Relaxed structures from a DFT study of AlCl3 adsorbed on bare Ge(100), with buckled dimers (p(2×2))

They can include metastable forms and reference structures, such as a clean host or a free molecule. Learned potentials proposed many of the starting structures, and made any amorphous part.

A slab (AlCl3Ge56H16), relaxed in r2SCAN+rVV10 with the first 32 atoms held:
76
Lattice="11.3135 0 0 0 11.3135 0 0 0 31" pbc="T T F"
H 3.683 0.842 5.007
H 9.322 0.855 5
H 4.815 1.974 5.007
H 10.459 1.992 5
H 0.855 3.665 5
H 6.498 3.683 5.007
H 1.992 4.802 5
H 7.63 4.815 5.007
H 3.665 6.511 5
H 9.34 6.498 5.007
H 4.802 7.649 5
H 10.472 7.63 5.007
H 0.842 9.34 5.007
H 6.511 9.322 5
H 1.974 10.472 5.007
H 7.649 10.459 5
Ge 2.828 0 5.938
Ge 8.485 0 5.938
Ge 0 2.828 5.938
Ge 5.657 2.828 5.938
Ge 2.828 5.657 5.938
Ge 8.485 5.657 5.938
Ge 0 8.485 5.938
Ge 5.657 8.485 5.938
Ge 1.414 1.414 7.353
Ge 7.071 1.414 7.353
Ge 4.243 4.243 7.353
Ge 9.899 4.243 7.353
Ge 1.414 7.071 7.353
Ge 7.071 7.071 7.353
Ge 4.243 9.899 7.353
Ge 9.899 9.899 7.353
Ge 11.307 0.014 8.761
Ge 8.537 2.785 8.754
Ge 2.782 2.871 8.757
Ge 5.649 5.667 8.761
Ge 11.305 5.659 8.767
Ge 2.871 8.453 8.761
Ge 8.442 8.523 8.768
Ge 5.674 11.281 8.751
Ge 4.231 1.416 10.047
Ge 7.125 4.241 10.069
Ge 9.865 7.096 10.117
Ge 1.439 9.892 10.092
Ge 9.918 1.391 10.263
Ge 1.378 4.264 10.251
Ge 4.263 7.064 10.255
Ge 7.047 9.905 10.275
Ge 5.685 2.802 11.375
Ge 2.831 0.037 11.478
Ge 8.453 5.681 11.523
Ge 0.015 8.497 11.48
Ge 11.273 2.863 11.722
Ge 2.799 5.682 11.68
Ge 5.658 8.467 11.75
Ge 8.485 11.306 11.719
Ge 4.282 4.118 12.846
Ge 7.12 1.596 13.026
Ge 1.474 1.42 13.052
Ge 9.702 4.206 13.094
Ge 7.185 7.068 13.133
Ge 1.42 7.212 13.061
Ge 9.842 9.728 13.075
Ge 4.052 9.84 13.062
Ge 5.044 0.612 13.82
Ge 10.607 6.327 13.872
Ge 0.666 10.573 13.886
Ge 6.231 4.967 14.06
Ge 3.36 2.377 14.324
Ge 8.024 3.234 14.734
Ge 8.914 8.033 14.713
Ge 2.378 8.885 14.701
Cl 1.531 5.019 16.114
Cl 5.044 5.238 16.219
Al 3.272 3.799 16.366
Cl 3.47 2.837 18.219

A slab (AlCl3Ge56H16), relaxed in r2SCAN+rVV10 with the first 32 atoms held:
76
Lattice="11.3135 0 0 0 11.3135 0 0 0 31" pbc="T T F"
H 3.683 0.842 5.007
H 9.322 0.855 5
H 4.815 1.974 5.007
H 10.459 1.992 5
H 0.855 3.665 5
H 6.498 3.683 5.007
H 1.992 4.802 5
H 7.63 4.815 5.007
H 3.665 6.511 5
H 9.34 6.498 5.007
H 4.802 7.649 5
H 10.472 7.63 5.007
H 0.842 9.34 5.007
H 6.511 9.322 5
H 1.974 10.472 5.007
H 7.649 10.459 5
Ge 2.828 0 5.938
Ge 8.485 0 5.938
Ge 0 2.828 5.938
Ge 5.657 2.828 5.938
Ge 2.828 5.657 5.938
Ge 8.485 5.657 5.938
Ge 0 8.485 5.938
Ge 5.657 8.485 5.938
Ge 1.414 1.414 7.353
Ge 7.071 1.414 7.353
Ge 4.243 4.243 7.353
Ge 9.899 4.243 7.353
Ge 1.414 7.071 7.353
Ge 7.071 7.071 7.353
Ge 4.243 9.899 7.353
Ge 9.899 9.899 7.353
Ge 11.296 0.032 8.751
Ge 8.527 2.791 8.767
Ge 2.786 2.86 8.76
Ge 0.008 5.646 8.761
Ge 5.665 5.655 8.767
Ge 2.875 8.442 8.757
Ge 8.433 8.528 8.754
Ge 5.662 11.3 8.762
Ge 1.425 9.897 10.046
Ge 4.217 1.422 10.093
Ge 7.105 4.218 10.118
Ge 9.845 7.072 10.069
Ge 9.923 1.409 10.274
Ge 1.394 4.249 10.254
Ge 4.279 7.049 10.251
Ge 7.053 9.924 10.262
Ge 11.285 8.511 11.375
Ge 5.641 2.817 11.481
Ge 8.517 5.632 11.524
Ge 2.825 11.276 11.478
Ge 8.486 0.008 11.719
Ge 0 2.846 11.75
Ge 2.858 5.63 11.679
Ge 5.698 8.451 11.721
Ge 1.375 7.195 12.844
Ge 9.852 9.719 13.026
Ge 4.185 9.895 13.05
Ge 1.606 1.474 13.063
Ge 7.129 1.587 13.075
Ge 4.237 4.103 13.064
Ge 9.787 4.246 13.134
Ge 7.269 7.109 13.095
Ge 0.616 10.702 13.82
Ge 4.993 0.74 13.886
Ge 6.365 4.987 13.874
Ge 10.74 6.348 14.06
Ge 2.3 8.936 14.32
Ge 3.28 2.428 14.702
Ge 8.057 3.281 14.714
Ge 8.948 8.082 14.734
Cl 4.121 6.298 16.147
Cl 0.612 6.083 16.221
Al 2.382 7.524 16.369
Cl 2.165 8.512 18.207

A slab (AlCl3Ge56H16), relaxed in r2SCAN+rVV10 with the first 32 atoms held:
76
Lattice="11.3135 0 0 0 11.3135 0 0 0 31" pbc="T T F"
H 3.683 0.842 5.007
H 9.322 0.855 5
H 4.815 1.974 5.007
H 10.459 1.992 5
H 0.855 3.665 5
H 6.498 3.683 5.007
H 1.992 4.802 5
H 7.63 4.815 5.007
H 3.665 6.511 5
H 9.34 6.498 5.007
H 4.802 7.649 5
H 10.472 7.63 5.007
H 0.842 9.34 5.007
H 6.511 9.322 5
H 1.974 10.472 5.007
H 7.649 10.459 5
Ge 2.828 0 5.938
Ge 8.485 0 5.938
Ge 0 2.828 5.938
Ge 5.657 2.828 5.938
Ge 2.828 5.657 5.938
Ge 8.485 5.657 5.938
Ge 0 8.485 5.938
Ge 5.657 8.485 5.938
Ge 1.414 1.414 7.353
Ge 7.071 1.414 7.353
Ge 4.243 4.243 7.353
Ge 9.899 4.243 7.353
Ge 1.414 7.071 7.353
Ge 7.071 7.071 7.353
Ge 4.243 9.899 7.353
Ge 9.899 9.899 7.353
Ge 11.311 0 8.769
Ge 8.521 2.793 8.761
Ge 2.789 2.871 8.755
Ge 0.014 5.648 8.755
Ge 5.639 5.671 8.763
Ge 2.87 8.441 8.767
Ge 8.444 8.528 8.753
Ge 5.664 11.305 8.756
Ge 4.221 1.432 10.078
Ge 7.081 4.23 10.085
Ge 9.889 7.098 10.066
Ge 1.438 9.866 10.109
Ge 7.045 9.914 10.248
Ge 9.919 1.399 10.251
Ge 1.409 4.27 10.251
Ge 4.255 7.05 10.278
Ge 8.473 5.696 11.431
Ge 2.831 0.01 11.484
Ge 5.624 2.847 11.46
Ge 11.303 8.468 11.498
Ge 0.027 2.822 11.691
Ge 2.816 5.654 11.747
Ge 5.66 8.489 11.722
Ge 8.499 11.293 11.691
Ge 7.02 1.472 12.988
Ge 9.813 4.284 12.953
Ge 7.257 7.125 13.032
Ge 1.563 1.45 13.077
Ge 4.196 4.068 13.067
Ge 1.425 7.208 13.106
Ge 9.852 9.745 13.071
Ge 4.079 9.85 13.073
Ge 0.683 10.617 13.839
Ge 4.894 0.679 13.892
Ge 6.252 5.085 13.957
Ge 10.589 6.376 13.955
Ge 7.998 3.308 14.264
Ge 3.239 2.412 14.717
Ge 8.868 8.092 14.722
Ge 2.372 8.93 14.684
Cl 6.188 5.361 16.394
Al 7.993 3.965 16.639
Cl 9.721 5.193 16.934
Cl 7.54 2.588 18.151

A slab (AlCl3Ge56H16), relaxed in r2SCAN+rVV10 with the first 32 atoms held:
76
Lattice="11.3135 0 0 0 11.3135 0 0 0 31" pbc="T T F"
H 3.683 0.842 5.007
H 9.322 0.855 5
H 4.815 1.974 5.007
H 10.459 1.992 5
H 0.855 3.665 5
H 6.498 3.683 5.007
H 1.992 4.802 5
H 7.63 4.815 5.007
H 3.665 6.511 5
H 9.34 6.498 5.007
H 4.802 7.649 5
H 10.472 7.63 5.007
H 0.842 9.34 5.007
H 6.511 9.322 5
H 1.974 10.472 5.007
H 7.649 10.459 5
Ge 2.828 0 5.938
Ge 8.485 0 5.938
Ge 0 2.828 5.938
Ge 5.657 2.828 5.938
Ge 2.828 5.657 5.938
Ge 8.485 5.657 5.938
Ge 0 8.485 5.938
Ge 5.657 8.485 5.938
Ge 1.414 1.414 7.353
Ge 7.071 1.414 7.353
Ge 4.243 4.243 7.353
Ge 9.899 4.243 7.353
Ge 1.414 7.071 7.353
Ge 7.071 7.071 7.353
Ge 4.243 9.899 7.353
Ge 9.899 9.899 7.353
Ge 11.296 0.032 8.751
Ge 8.527 2.791 8.767
Ge 2.786 2.86 8.761
Ge 0.008 5.647 8.761
Ge 5.665 5.655 8.767
Ge 2.874 8.442 8.757
Ge 8.432 8.528 8.755
Ge 5.663 11.3 8.761
Ge 1.426 9.898 10.046
Ge 4.219 1.422 10.092
Ge 7.106 4.219 10.117
Ge 9.846 7.074 10.07
Ge 9.921 1.408 10.274
Ge 1.391 4.248 10.254
Ge 4.277 7.048 10.251
Ge 7.05 9.922 10.263
Ge 11.285 8.515 11.377
Ge 5.641 2.819 11.479
Ge 8.517 5.634 11.522
Ge 2.826 11.278 11.477
Ge 8.483 0.007 11.719
Ge 11.31 2.845 11.749
Ge 2.855 5.63 11.679
Ge 5.694 8.45 11.722
Ge 1.372 7.194 12.845
Ge 9.844 9.716 13.028
Ge 1.599 1.468 13.06
Ge 7.124 1.585 13.074
Ge 4.231 4.099 13.063
Ge 9.782 4.243 13.132
Ge 7.263 7.104 13.092
Ge 4.18 9.893 13.051
Ge 0.605 10.699 13.824
Ge 4.987 0.739 13.886
Ge 6.358 4.983 13.873
Ge 10.736 6.345 14.058
Ge 2.293 8.937 14.321
Ge 3.272 2.424 14.701
Ge 8.053 3.279 14.713
Ge 8.941 8.075 14.732
Cl 4.124 6.303 16.127
Cl 0.61 6.078 16.217
Al 2.379 7.519 16.366
Cl 2.17 8.492 18.212
